Relaxed point defects in InTaO4 (P2/c)

Each is one defect in a periodic cell, named by the atoms that it adds and removes. Nearby atoms may have rearranged, and its site needn't be the most stable one. Unless it was free, the lattice is the bulk crystal's, which may come from another functional.

One interstitial Cu atom (CuIn16O64Ta16, charge +2, atomic moments summing to 1 μB), loosely relaxed in r2SCAN:
97
Lattice="9.6849 -5.7991 0.0099 -9.6849 -5.7991 -0.0099 0.2475 -5.7991 -10.3331" pbc="T T T"
O -3.221 -15.098 -9.985
O 1.601 -15.056 -9.985
O -3.254 -9.28 -9.977
O 1.615 -9.277 -10.01
O -3.447 -12.269 -9.846
O 1.39 -12.265 -9.833
O 6.251 -12.282 -9.82
O 1.405 -6.488 -9.821
Ta -2.21 -13.457 -9.068
In 0.222 -10.568 -9.064
In 0.249 -16.379 -9.046
Ta 2.638 -13.441 -9.041
In -4.658 -10.58 -9.045
In 5.054 -10.569 -9.018
Ta -2.2 -7.658 -9.024
Ta 2.638 -7.696 -9.041
O -5.813 -12.288 -8.271
O -0.975 -12.282 -8.263
O 3.887 -12.265 -8.25
O -0.961 -6.47 -8.248
O -1.155 -15.078 -8.115
O -6.01 -9.257 -8.107
O -1.188 -9.298 -8.106
O 3.661 -9.277 -8.071
O 1.575 -13.884 -7.425
O -3.259 -8.089 -7.41
O 1.563 -8.1 -7.413
O 6.411 -8.108 -7.414
O -3.504 -10.921 -7.256
O 1.322 -10.896 -7.246
O 6.215 -10.905 -7.218
O 1.361 -5.099 -7.24
In 0.163 -12.627 -6.464
Ta -7.068 -9.689 -6.513
Ta -2.246 -9.733 -6.509
Ta 2.554 -9.697 -6.474
Ta 7.471 -9.667 -6.543
In -4.668 -6.816 -6.459
In 0.163 -6.823 -6.456
In 4.971 -6.836 -6.464
O -5.867 -10.906 -5.695
O -1.038 -10.915 -5.664
O 3.795 -10.93 -5.707
O -0.97 -5.051 -5.681
O -6.045 -8.1 -5.493
O -1.235 -8.132 -5.504
O 3.621 -8.139 -5.456
O 8.402 -8.102 -5.494
O -3.358 -9.314 -4.863
O -8.161 -9.228 -4.912
O 6.36 -9.419 -4.766
O 1.51 -9.295 -4.832
O 1.285 -12.282 -4.666
O 1.295 -6.487 -4.675
O 6.105 -6.52 -4.659
O -3.525 -6.482 -4.592
In -4.778 -10.584 -3.882
In 0.121 -10.584 -3.876
In 4.7 -10.537 -3.864
Ta -2.328 -7.884 -3.879
Ta -7.167 -7.693 -3.901
Ta 2.511 -7.693 -3.859
Ta 7.357 -7.658 -3.87
Cu -2.329 -5.072 -3.881
In 0.328 -4.738 -3.885
O -1.131 -6.482 -3.167
O -1.075 -12.319 -3.09
O -5.952 -6.486 -3.085
O 3.743 -6.483 -3.085
O -1.332 -3.622 -2.985
O -6.166 -9.294 -2.926
O -1.299 -9.315 -2.895
O 3.506 -9.227 -2.846
O -3.421 -8.132 -2.254
O 1.388 -8.1 -2.265
O 1.408 -2.339 -2.293
O 6.313 -8.102 -2.245
O 1.211 -10.905 -2.063
O -3.687 -5.051 -2.079
O 6.066 -5.115 -2.083
O 1.233 -5.13 -2.041
In -4.82 -6.822 -1.304
In 0.012 -6.816 -1.299
In 4.866 -6.828 -1.286
Ta 2.474 -3.898 -1.274
In 0.057 -1.037 -1.284
Ta -2.41 -9.733 -1.248
Ta 2.412 -9.688 -1.245
Ta -2.443 -3.868 -1.206
O -1.153 -10.921 -0.501
O -6.018 -5.099 -0.517
O -1.187 -5.106 -0.53
O 3.706 -5.097 -0.502
O -1.397 -8.089 -0.348
O 3.454 -8.085 -0.323
O -1.382 -2.309 -0.334
O 3.466 -2.301 -0.335

One interstitial S atom (In16O64STa16, charge -2), loosely relaxed in r2SCAN:
97
Lattice="9.6849 -5.7991 0.0099 -9.6849 -5.7991 -0.0099 0.2475 -5.7991 -10.3331" pbc="T T T"
O 1.645 -9.285 -10.154
O -3.196 -15.077 -9.985
O -3.236 -9.244 -10.005
O 1.607 -15.061 -9.942
O -3.411 -12.278 -9.804
O 1.422 -12.252 -9.797
O 6.265 -12.269 -9.803
O 1.436 -6.485 -9.831
In -4.629 -10.541 -9.067
Ta 2.648 -7.753 -9.079
In 0.249 -16.407 -9.027
Ta -2.136 -13.462 -9.03
Ta 2.638 -13.468 -9.021
In 5.082 -10.549 -9.016
In 0.304 -10.44 -8.981
Ta -2.195 -7.658 -8.987
O -5.804 -12.305 -8.314
O 3.912 -12.278 -8.29
O -0.923 -12.246 -8.271
O -0.924 -6.507 -8.205
O -1.095 -15.069 -8.1
O -5.996 -9.276 -8.064
O -1.274 -9.314 -8.087
O 3.664 -9.278 -8.074
O 1.269 -8.453 -7.831
O 1.597 -13.907 -7.388
O -3.289 -8.053 -7.38
O 6.522 -8.082 -7.395
O -3.499 -10.861 -7.258
O 1.413 -5.121 -7.254
O 1.368 -10.952 -7.208
O 6.206 -10.851 -7.195
In 0.207 -12.582 -6.467
Ta -7.079 -9.705 -6.452
In -4.724 -6.779 -6.456
In 5.052 -6.737 -6.538
Ta -2.255 -9.671 -6.428
Ta 7.543 -9.721 -6.446
Ta 2.529 -9.588 -6.424
In 0.357 -6.899 -6.419
O 2.376 -7.544 -5.986
O -0.89 -5.142 -5.766
O 3.649 -11.068 -5.693
O -5.82 -10.898 -5.675
O -1.017 -10.874 -5.665
O -1.142 -13.877 -5.498
O -6.056 -8.133 -5.49
O -1.231 -8.086 -5.479
S 4.379 -8.531 -5.128
O -8.155 -9.316 -4.834
O -3.344 -9.295 -4.816
O 6.766 -9.492 -4.681
O 1.499 -9.407 -4.713
O 1.257 -12.333 -4.609
O -3.577 -6.507 -4.647
O 6.28 -6.438 -4.633
O 1.061 -6.472 -4.352
In -4.715 -10.619 -3.862
In 4.924 -10.591 -3.87
Ta -7.135 -7.685 -3.895
Ta -2.325 -7.685 -3.859
Ta 2.449 -7.686 -3.887
Ta 7.428 -7.708 -3.861
In 0.043 -4.728 -3.853
In 0.08 -10.615 -3.815
O -5.908 -6.493 -3.07
O 3.702 -6.462 -3.052
O -1.046 -12.307 -3.041
O -6.095 -9.293 -2.951
O -1.213 -6.429 -3.007
O -1.312 -9.288 -2.896
O 3.492 -9.294 -2.764
O -1.179 -3.417 -2.764
O 6.309 -8.095 -2.257
O 1.5 -2.317 -2.268
O -3.411 -8.114 -2.238
O 1.398 -8.124 -2.192
O 1.199 -10.947 -2.013
O -3.619 -5.074 -2.049
O 1.209 -5.098 -2.047
O 6.075 -5.119 -2.034
Ta 2.513 -3.951 -1.351
Ta -2.377 -9.708 -1.267
In 4.869 -6.865 -1.279
In -4.787 -6.815 -1.268
In 0.043 -6.788 -1.274
In 0.069 -1.101 -1.265
Ta 2.412 -9.715 -1.246
Ta -2.369 -3.892 -1.246
O -1.146 -10.916 -0.494
O -6.002 -5.123 -0.492
O 3.732 -5.12 -0.493
O -1.141 -5.075 -0.435
O -1.348 -8.099 -0.334
O 3.48 -8.117 -0.276
O -1.364 -2.29 -0.267
O 3.506 -2.335 -0.339

One interstitial S atom (In16O64STa16), loosely relaxed in r2SCAN:
97
Lattice="9.6849 -5.7991 0.0099 -9.6849 -5.7991 -0.0099 0.2475 -5.7991 -10.3331" pbc="T T T"
O 1.624 -9.28 -10.057
O -3.195 -15.076 -10.012
O 1.616 -15.076 -9.969
O -3.224 -9.233 -10.035
O -3.408 -12.268 -9.827
O 1.414 -12.27 -9.816
O 6.265 -12.254 -9.817
O 1.443 -6.475 -9.823
Ta -2.147 -13.467 -9.086
In -4.631 -10.503 -9.121
In 0.255 -16.391 -9.026
Ta 2.639 -13.472 -9.028
In 5.075 -10.55 -9.043
In 0.249 -10.513 -9.034
Ta -2.176 -7.65 -9.046
Ta 2.646 -7.71 -9.023
O -5.776 -12.281 -8.301
O -0.921 -12.278 -8.278
O 3.898 -12.283 -8.276
O -0.943 -6.465 -8.242
O -1.135 -15.099 -8.09
O -6.01 -9.28 -8.078
O -1.175 -9.253 -8.101
O 3.634 -9.313 -8.078
O 1.374 -8.256 -7.603
O 6.514 -8.064 -7.45
O 1.578 -13.921 -7.403
O -3.416 -10.759 -7.371
O -3.239 -8.035 -7.417
O 1.358 -10.958 -7.249
O 6.163 -10.851 -7.208
O 1.392 -5.149 -7.219
In -4.445 -12.36 -6.61
In 0.162 -12.639 -6.464
Ta -7.07 -9.711 -6.458
Ta 2.565 -9.748 -6.458
Ta 7.471 -9.692 -6.486
Ta -2.188 -9.617 -6.453
In -4.69 -6.832 -6.47
In 0.241 -6.844 -6.447
O 2.926 -7.695 -5.851
O -5.781 -10.876 -5.694
O -0.988 -10.877 -5.702
O -1.018 -5.099 -5.691
O 3.684 -11.115 -5.644
O -6.068 -8.142 -5.488
O -1.209 -8.079 -5.478
O 8.443 -8.119 -5.467
S 4.459 -8.397 -5.348
O -3.327 -9.27 -4.86
O 1.561 -9.376 -4.78
O -8.166 -9.33 -4.844
O 6.326 -9.302 -4.802
O -3.566 -6.497 -4.652
O 1.244 -12.342 -4.64
O 6.3 -6.354 -4.64
O 1.164 -6.512 -4.528
In -4.714 -10.557 -3.86
In 0.104 -10.597 -3.858
Ta -7.17 -7.717 -3.894
Ta -2.329 -7.689 -3.855
In 0.079 -4.77 -3.862
In 4.87 -10.678 -3.831
Ta 2.49 -7.701 -3.817
Ta 7.397 -7.656 -3.835
O -1.047 -12.29 -3.052
O 3.732 -6.471 -3.08
O -5.944 -6.542 -3.046
O -1.144 -6.466 -3.049
O -6.133 -9.303 -2.919
O -1.307 -9.305 -2.921
O -1.304 -3.489 -2.904
O 3.518 -9.319 -2.817
O -3.403 -8.122 -2.253
O 6.281 -8.085 -2.262
O 1.447 -2.334 -2.266
O 1.42 -8.107 -2.225
O 1.21 -10.922 -2.05
O -3.641 -5.107 -2.053
O 1.212 -5.111 -2.059
O 6.071 -5.12 -2.048
Ta -2.362 -9.729 -1.287
In -4.801 -6.867 -1.262
In 0.038 -6.796 -1.283
In 4.871 -6.842 -1.269
Ta -2.389 -3.903 -1.293
Ta 2.471 -3.925 -1.301
In 0.076 -1.06 -1.265
Ta 2.432 -9.728 -1.249
O -1.133 -10.921 -0.498
O -6.006 -5.142 -0.519
O -1.161 -5.092 -0.487
O 3.703 -5.124 -0.502
O -1.331 -8.121 -0.355
O 3.478 -8.123 -0.297
O -1.36 -2.298 -0.332
O 3.482 -2.338 -0.307

One interstitial S atom (In16O64STa16, charge +2), loosely relaxed in r2SCAN:
97
Lattice="9.6849 -5.7991 0.0099 -9.6849 -5.7991 -0.0099 0.2475 -5.7991 -10.3331" pbc="T T T"
O 1.536 -14.782 -10.222
O -3.181 -9.303 -9.98
O 1.663 -9.322 -10.001
O -3.208 -15.087 -9.947
O 6.271 -12.322 -9.851
O -3.48 -12.237 -9.846
O 1.423 -12.186 -9.779
O 1.477 -6.682 -9.577
In -0.242 -15.821 -9.37
Ta 2.635 -13.433 -9.054
Ta -2.311 -13.395 -8.962
In 5.145 -10.684 -9.049
In -4.641 -10.53 -9.049
In 0.197 -10.537 -9.009
Ta -2.173 -7.683 -9.021
S -7.879 -11.088 -8.858
Ta 2.888 -8.053 -8.934
O -5.736 -12.43 -8.284
O -0.973 -6.415 -8.303
O 3.905 -12.313 -8.221
O -1.026 -12.221 -8.232
O -6.049 -9.28 -8.059
O 3.742 -9.472 -7.982
O -1.149 -9.244 -8.015
O -1.225 -14.901 -7.92
O 1.521 -13.977 -7.45
O 1.601 -8.234 -7.394
O -3.272 -8.093 -7.411
O 6.34 -8.08 -7.372
O 1.331 -10.971 -7.198
O -3.523 -10.897 -7.243
O 6.217 -10.907 -7.218
O 1.635 -5.376 -7.245
In 0.111 -6.902 -6.53
In 0.112 -12.658 -6.45
Ta -2.282 -9.712 -6.439
Ta 7.397 -9.704 -6.367
In -4.635 -6.798 -6.432
In 4.982 -6.806 -6.39
Ta 2.514 -9.787 -6.332
Ta -7.001 -9.55 -6.349
O -5.847 -10.875 -5.666
O -0.996 -5.114 -5.708
O 3.81 -10.96 -5.609
O -1.051 -10.904 -5.643
O -6.071 -8.084 -5.46
O -1.255 -8.103 -5.469
O 3.574 -8.133 -5.491
O 8.423 -8.106 -5.432
O -8.216 -9.282 -4.848
O -3.36 -9.266 -4.831
O 1.478 -9.334 -4.767
O 6.325 -9.282 -4.789
O 1.26 -6.48 -4.741
O 1.253 -12.3 -4.632
O -3.548 -6.457 -4.627
O 6.116 -6.48 -4.605
In -4.747 -10.553 -3.876
Ta -2.31 -7.673 -3.873
Ta 2.502 -7.63 -3.91
In 0.066 -4.806 -3.874
In 0.048 -10.583 -3.813
In 4.936 -10.555 -3.835
Ta -7.221 -7.664 -3.799
Ta 7.356 -7.686 -3.824
O -1.087 -12.29 -3.072
O -5.969 -6.463 -3.078
O -1.086 -6.499 -3.05
O 3.729 -6.455 -3.095
O -6.183 -9.291 -2.928
O -1.345 -9.268 -2.884
O 3.547 -9.236 -2.92
O -1.301 -3.5 -2.891
O 1.423 -8.064 -2.322
O -3.439 -8.076 -2.234
O 6.297 -8.117 -2.21
O 1.446 -2.28 -2.174
O -3.637 -5.104 -2.051
O 1.216 -5.135 -2.088
O 5.978 -5.099 -2.058
O 1.193 -10.912 -1.973
Ta -2.525 -9.654 -1.34
Ta 2.461 -9.621 -1.345
In 4.872 -6.865 -1.309
In -4.857 -6.777 -1.288
Ta 2.465 -3.974 -1.309
Ta -2.372 -3.929 -1.268
In -0.003 -1.036 -1.251
In 0.036 -6.865 -1.229
O -1.283 -10.964 -0.656
O -6.04 -5.063 -0.51
O -1.147 -5.146 -0.489
O 3.691 -5.146 -0.487
O 3.517 -8.102 -0.289
O 3.549 -2.383 -0.318
O -1.312 -2.35 -0.283
O -1.356 -8.17 -0.197

One interstitial S atom (In16O64STa16, charge +4), loosely relaxed in r2SCAN:
97
Lattice="9.6849 -5.7991 0.0099 -9.6849 -5.7991 -0.0099 0.2475 -5.7991 -10.3331" pbc="T T T"
O -3.215 -15.094 -9.955
O 1.566 -15.065 -9.974
O -3.232 -9.259 -9.992
O 1.645 -9.249 -10.018
O -3.427 -12.253 -9.881
O 6.253 -12.262 -9.806
O 1.406 -12.248 -9.792
O 1.399 -6.476 -9.805
Ta -2.163 -13.412 -9.135
In -4.647 -10.561 -9.085
In 0.276 -10.543 -9.067
In 0.231 -16.398 -8.987
Ta 2.634 -13.466 -9.039
In 5.026 -10.568 -9.025
Ta 2.649 -7.669 -9.038
Ta -2.197 -7.64 -9.022
O -0.964 -12.264 -8.275
O 3.872 -12.256 -8.273
O -5.822 -12.243 -8.271
O -0.972 -6.482 -8.156
O -1.176 -15.053 -8.076
O -6.019 -9.277 -8.108
O -1.165 -9.313 -8.136
O 3.679 -9.256 -8.057
O 6.344 -8.039 -7.476
O 1.577 -13.899 -7.428
O -3.242 -8.109 -7.393
O 1.581 -8.107 -7.421
O -3.506 -10.949 -7.293
O 1.353 -10.893 -7.234
O 6.196 -10.894 -7.209
O 1.266 -5.093 -7.137
Ta -2.213 -9.788 -6.6
Ta 7.268 -9.462 -6.596
In 0.181 -12.65 -6.472
Ta -7.08 -9.692 -6.524
Ta 2.584 -9.694 -6.461
In -4.695 -6.804 -6.525
In 0.196 -6.899 -6.41
In 4.915 -6.785 -6.436
O -5.91 -10.907 -5.665
O -1.033 -10.947 -5.687
O 3.857 -10.89 -5.665
O -1.211 -8.221 -5.48
O 8.435 -8.15 -5.492
O -5.992 -8.099 -5.512
O 3.554 -8.077 -5.438
O -1.291 -5.181 -5.386
O -3.405 -9.423 -4.894
O 6.251 -9.249 -4.892
O -8.137 -9.146 -4.941
O 1.477 -9.254 -4.848
O 1.356 -12.268 -4.706
O -3.282 -6.523 -4.677
O 6.11 -6.499 -4.657
O 1.178 -6.385 -4.578
S -2.222 -5.478 -4.138
In 0.194 -10.658 -3.914
Ta -2.326 -8.27 -3.874
Ta 7.36 -7.665 -3.864
Ta -7.076 -7.642 -3.915
In -4.837 -10.665 -3.842
In 4.761 -10.355 -3.821
Ta 2.425 -7.654 -3.848
In 0.417 -4.484 -3.741
O -1.312 -6.468 -3.324
O -5.834 -6.428 -3.161
O -1.064 -12.307 -3.106
O 3.693 -6.496 -3.044
O -1.244 -9.425 -2.856
O -6.14 -9.273 -2.938
O -1.276 -3.526 -2.914
O 3.425 -9.184 -2.839
O -3.422 -8.174 -2.287
O 1.303 -8.104 -2.261
O 6.294 -8.109 -2.265
O 1.443 -2.337 -2.34
O 1.217 -10.946 -2.065
O 6.069 -5.138 -2.063
O -3.649 -5.044 -2.096
O 1.257 -5.125 -1.981
In 4.858 -6.873 -1.264
In -4.795 -6.789 -1.337
Ta 2.527 -3.858 -1.255
In 0.068 -1.061 -1.293
Ta -2.432 -9.799 -1.166
Ta 2.377 -9.704 -1.231
In 0.067 -6.79 -1.237
Ta -2.396 -3.861 -1.238
O -6.022 -5.096 -0.543
O -1.158 -5.131 -0.545
O 3.728 -5.097 -0.515
O -1.166 -10.956 -0.442
O -6.192 -8.075 -0.353
O -1.401 -8.084 -0.401
O 3.43 -8.101 -0.321
O -1.372 -2.296 -0.313

One interstitial S atom (In16O64STa16, charge +6), loosely relaxed in r2SCAN:
97
Lattice="9.6849 -5.7991 0.0099 -9.6849 -5.7991 -0.0099 0.2475 -5.7991 -10.3331" pbc="T T T"
O -3.2 -15.102 -9.963
O 1.616 -15.074 -9.98
O -3.283 -9.305 -9.986
O 1.609 -9.277 -10.01
O -3.423 -12.231 -9.939
O 1.387 -12.258 -9.806
O 6.277 -12.294 -9.837
O 1.413 -6.486 -9.804
Ta -2.211 -13.411 -9.132
In -4.7 -10.608 -9.059
In 0.292 -16.406 -9.033
Ta 2.639 -13.442 -9.039
In 0.241 -10.577 -9.048
In 5.036 -10.579 -9.034
Ta 2.639 -7.721 -9.041
Ta -2.199 -7.612 -8.962
O -5.819 -12.287 -8.287
O 3.891 -12.259 -8.274
O -1 -12.293 -8.248
O -0.985 -6.432 -8.157
O -1.125 -15.103 -8.105
O -6.026 -9.277 -8.112
O -1.208 -9.302 -8.129
O 3.667 -9.279 -8.073
O 1.574 -13.884 -7.429
O -3.253 -8.066 -7.393
O 1.575 -8.118 -7.408
O 6.376 -8.116 -7.407
O -3.519 -10.935 -7.271
O 1.302 -10.903 -7.227
O 6.21 -10.904 -7.214
O 1.247 -5.084 -7.128
Ta 7.414 -9.571 -6.661
In 0.165 -12.643 -6.451
Ta -2.244 -9.765 -6.55
Ta -7.08 -9.677 -6.529
Ta 2.548 -9.706 -6.494
In -4.704 -6.811 -6.497
In 4.905 -6.804 -6.455
In 0.19 -6.893 -6.432
O 3.799 -10.964 -5.744
O -5.909 -10.907 -5.673
O -1.069 -10.921 -5.642
O -6.028 -8.105 -5.494
O -1.227 -8.149 -5.488
O 8.34 -8.132 -5.493
O 3.659 -8.175 -5.416
O -1.328 -5.04 -5.24
O -8.189 -9.145 -4.956
O -3.413 -9.268 -4.886
O 1.539 -9.284 -4.829
O 1.299 -12.26 -4.671
O 6.091 -6.529 -4.659
O 6.427 -9.668 -4.607
O 1.225 -6.49 -4.64
O -3.305 -6.276 -4.526
In -4.819 -10.578 -3.865
In 0.164 -10.578 -3.893
In 4.536 -10.482 -3.897
Ta -2.328 -8.032 -3.879
Ta -7.16 -7.678 -3.909
Ta 2.503 -7.677 -3.851
Ta 7.357 -7.611 -3.869
S -2.329 -5.095 -3.879
In 0.49 -4.686 -3.853
O -1.354 -6.277 -3.234
O -1.062 -12.328 -3.09
O -5.884 -6.487 -3.119
O 3.728 -6.459 -3.08
O -1.399 -3.869 -3.141
O -6.193 -9.282 -2.928
O -1.244 -9.269 -2.874
O 3.534 -9.141 -2.799
O -3.33 -5.041 -2.519
O -3.43 -8.15 -2.271
O 1.372 -8.105 -2.264
O 1.37 -2.374 -2.332
O 6.373 -8.132 -2.245
O 1.252 -10.905 -2.084
O 6.097 -5.123 -2.105
O 1.23 -5.163 -2.005
In -4.847 -6.891 -1.329
In 0.051 -6.81 -1.257
In 4.861 -6.845 -1.299
Ta 2.481 -3.906 -1.255
In 0.124 -1.003 -1.293
Ta -2.413 -9.765 -1.209
Ta 2.423 -9.675 -1.229
Ta -2.384 -3.773 -1.088
O -5.905 -5.084 -0.628
O -1.138 -10.934 -0.487
O -1.181 -5.106 -0.534
O 3.726 -5.103 -0.521
O -1.403 -8.065 -0.367
O 3.455 -8.084 -0.317
O -1.347 -2.318 -0.342
O 3.455 -2.319 -0.34

One interstitial S atom (In16O64STa16, charge -1, atomic moments summing to 0.8 μB), loosely relaxed in r2SCAN:
97
Lattice="9.6849 -5.7991 0.0099 -9.6849 -5.7991 -0.0099 0.2475 -5.7991 -10.3331" pbc="T T T"
O 1.638 -9.291 -10.094
O -3.201 -15.074 -9.991
O -3.234 -9.234 -10.017
O 1.612 -15.073 -9.947
O -3.41 -12.272 -9.805
O 1.417 -12.263 -9.8
O 6.266 -12.261 -9.799
O 1.434 -6.484 -9.82
In -4.626 -10.518 -9.085
Ta 2.647 -7.733 -9.053
In 0.25 -16.4 -9.015
Ta -2.146 -13.465 -9.04
Ta 2.637 -13.472 -9.018
In 5.078 -10.551 -9.019
In 0.278 -10.478 -8.991
Ta -2.182 -7.655 -9.005
O -5.797 -12.29 -8.316
O -0.923 -12.262 -8.264
O 3.903 -12.283 -8.277
O -0.931 -6.491 -8.208
O -1.118 -15.083 -8.086
O -6.004 -9.279 -8.063
O -1.239 -9.296 -8.094
O 3.651 -9.288 -8.066
O 1.293 -8.368 -7.719
O 1.583 -13.919 -7.392
O -3.269 -8.051 -7.392
O 6.508 -8.076 -7.407
O -3.471 -10.823 -7.296
O 1.372 -10.961 -7.22
O 6.184 -10.856 -7.196
O 1.405 -5.145 -7.225
In 5.113 -6.664 -6.564
In 0.188 -12.611 -6.456
Ta 7.509 -9.717 -6.453
In -4.707 -6.808 -6.457
Ta -7.076 -9.705 -6.448
Ta -2.23 -9.653 -6.434
Ta 2.55 -9.662 -6.431
In 0.329 -6.892 -6.426
O 2.642 -7.577 -5.954
O 3.674 -11.084 -5.661
O -5.803 -10.879 -5.673
O -1.003 -10.879 -5.678
O -0.953 -5.131 -5.721
O -6.066 -8.133 -5.482
O -1.219 -8.086 -5.477
O 8.508 -8.106 -5.469
S 4.379 -8.465 -5.191
O 1.507 -9.37 -4.754
O -8.162 -9.32 -4.832
O -3.334 -9.287 -4.828
O 6.58 -9.417 -4.725
O 1.256 -12.331 -4.614
O -3.572 -6.509 -4.644
O 6.277 -6.411 -4.638
O 1.104 -6.486 -4.447
In -4.712 -10.592 -3.853
Ta -7.153 -7.701 -3.885
Ta -2.322 -7.689 -3.854
In 0.058 -4.747 -3.853
In 0.09 -10.604 -3.831
In 4.902 -10.638 -3.843
Ta 2.47 -7.686 -3.848
Ta 7.412 -7.687 -3.848
O 3.714 -6.465 -3.053
O -1.048 -12.299 -3.044
O -5.924 -6.519 -3.05
O -1.176 -6.449 -3.02
O -6.115 -9.301 -2.928
O -1.308 -9.296 -2.899
O 3.502 -9.315 -2.79
O -1.237 -3.452 -2.822
O 6.295 -8.09 -2.257
O 1.471 -2.328 -2.258
O -3.405 -8.118 -2.24
O 1.412 -8.115 -2.203
O 1.211 -5.111 -2.051
O 1.204 -10.934 -2.026
O -3.626 -5.093 -2.042
O 6.074 -5.12 -2.033
Ta -2.371 -9.715 -1.268
In 4.875 -6.854 -1.262
In -4.789 -6.84 -1.257
In 0.037 -6.795 -1.268
Ta -2.377 -3.898 -1.262
Ta 2.489 -3.943 -1.321
In 0.068 -1.076 -1.262
Ta 2.424 -9.722 -1.242
O -1.14 -10.916 -0.486
O -6.001 -5.13 -0.5
O 3.719 -5.121 -0.49
O -1.148 -5.081 -0.449
O -1.345 -8.108 -0.331
O 3.477 -8.12 -0.281
O -1.363 -2.291 -0.292
O 3.489 -2.333 -0.319

One interstitial S atom (In16O64STa16, charge +1, atomic moments summing to 0.8 μB), loosely relaxed in r2SCAN:
97
Lattice="9.6849 -5.7991 0.0099 -9.6849 -5.7991 -0.0099 0.2475 -5.7991 -10.3331" pbc="T T T"
O -3.233 -15.073 -10.006
O 1.594 -15.088 -9.988
O -3.223 -9.289 -10.009
O 1.641 -9.27 -9.999
O -3.431 -12.26 -9.858
O 6.236 -12.297 -9.81
O 1.407 -6.478 -9.809
O 1.398 -12.269 -9.748
Ta -2.189 -13.449 -9.083
In 5.023 -10.557 -9.079
In 0.193 -16.366 -9.003
Ta 2.626 -13.513 -9.021
In -4.629 -10.561 -9.039
In 0.231 -10.528 -9.022
Ta -2.203 -7.686 -9.039
Ta 2.667 -7.666 -9.043
O -0.979 -12.268 -8.258
O 3.841 -12.264 -8.286
O -5.801 -12.269 -8.244
O -0.97 -6.493 -8.221
O -1.231 -15.059 -8.074
O -6.014 -9.266 -8.053
O -1.193 -9.283 -8.072
O 3.66 -9.277 -8.074
O 1.569 -8.136 -7.451
O 1.535 -13.93 -7.406
O -3.267 -8.078 -7.391
O 6.344 -8.059 -7.443
O 6.114 -10.85 -7.3
O 1.376 -5.134 -7.253
O -3.509 -10.902 -7.236
O 1.335 -10.905 -7.216
In 0.145 -12.638 -6.461
Ta -2.261 -9.721 -6.456
Ta 2.579 -9.699 -6.461
Ta 7.265 -9.542 -6.51
In 0.24 -6.883 -6.477
In -4.771 -6.847 -6.534
Ta -7.119 -9.708 -6.447
In 4.97 -6.786 -6.4
O -0.83 -4.992 -5.766
O -1.03 -10.928 -5.678
O 3.824 -10.901 -5.681
O -5.873 -10.882 -5.646
O -1.148 -8.179 -5.468
O -6.115 -8.1 -5.496
O 3.559 -8.081 -5.488
O 8.387 -8.1 -5.485
S -2.29 -5.694 -5.042
O 6.147 -9.076 -4.878
O -8.184 -9.296 -4.827
O -3.294 -9.288 -4.817
O 1.51 -9.293 -4.826
O 1.272 -12.302 -4.667
O -3.787 -6.646 -4.594
O 1.265 -6.48 -4.637
O 6.141 -6.403 -4.631
In 0.123 -10.6 -3.89
In -4.741 -10.531 -3.852
In 4.849 -10.483 -3.858
Ta -7.168 -7.679 -3.875
Ta 7.331 -7.649 -3.85
Ta -2.186 -7.806 -3.793
Ta 2.507 -7.681 -3.848
In 0.196 -4.766 -3.758
O -1.081 -12.287 -3.082
O 3.757 -6.48 -3.092
O -5.974 -6.443 -3.081
O -1.343 -3.531 -2.958
O -1.275 -9.329 -2.885
O -6.13 -9.249 -2.904
O 3.521 -9.248 -2.863
O -0.964 -6.591 -2.949
O 1.417 -2.324 -2.26
O -3.373 -8.114 -2.239
O 1.442 -8.115 -2.231
O 6.288 -8.094 -2.233
O 1.213 -10.914 -2.064
O -3.62 -5.094 -2.133
O 1.273 -5.13 -2
O 6.062 -5.115 -2.043
Ta 2.431 -9.711 -1.264
In -4.796 -6.803 -1.326
In 4.857 -6.848 -1.279
Ta -2.387 -3.908 -1.289
Ta 2.478 -3.871 -1.269
In 0.038 -1.025 -1.274
Ta -2.408 -9.728 -1.246
In 0.098 -6.845 -1.19
O -1.161 -10.916 -0.475
O -5.992 -5.1 -0.508
O -1.14 -5.087 -0.499
O 3.705 -5.106 -0.532
O -1.36 -8.118 -0.304
O 3.452 -8.108 -0.303
O -1.37 -2.306 -0.325
O 3.498 -2.283 -0.32
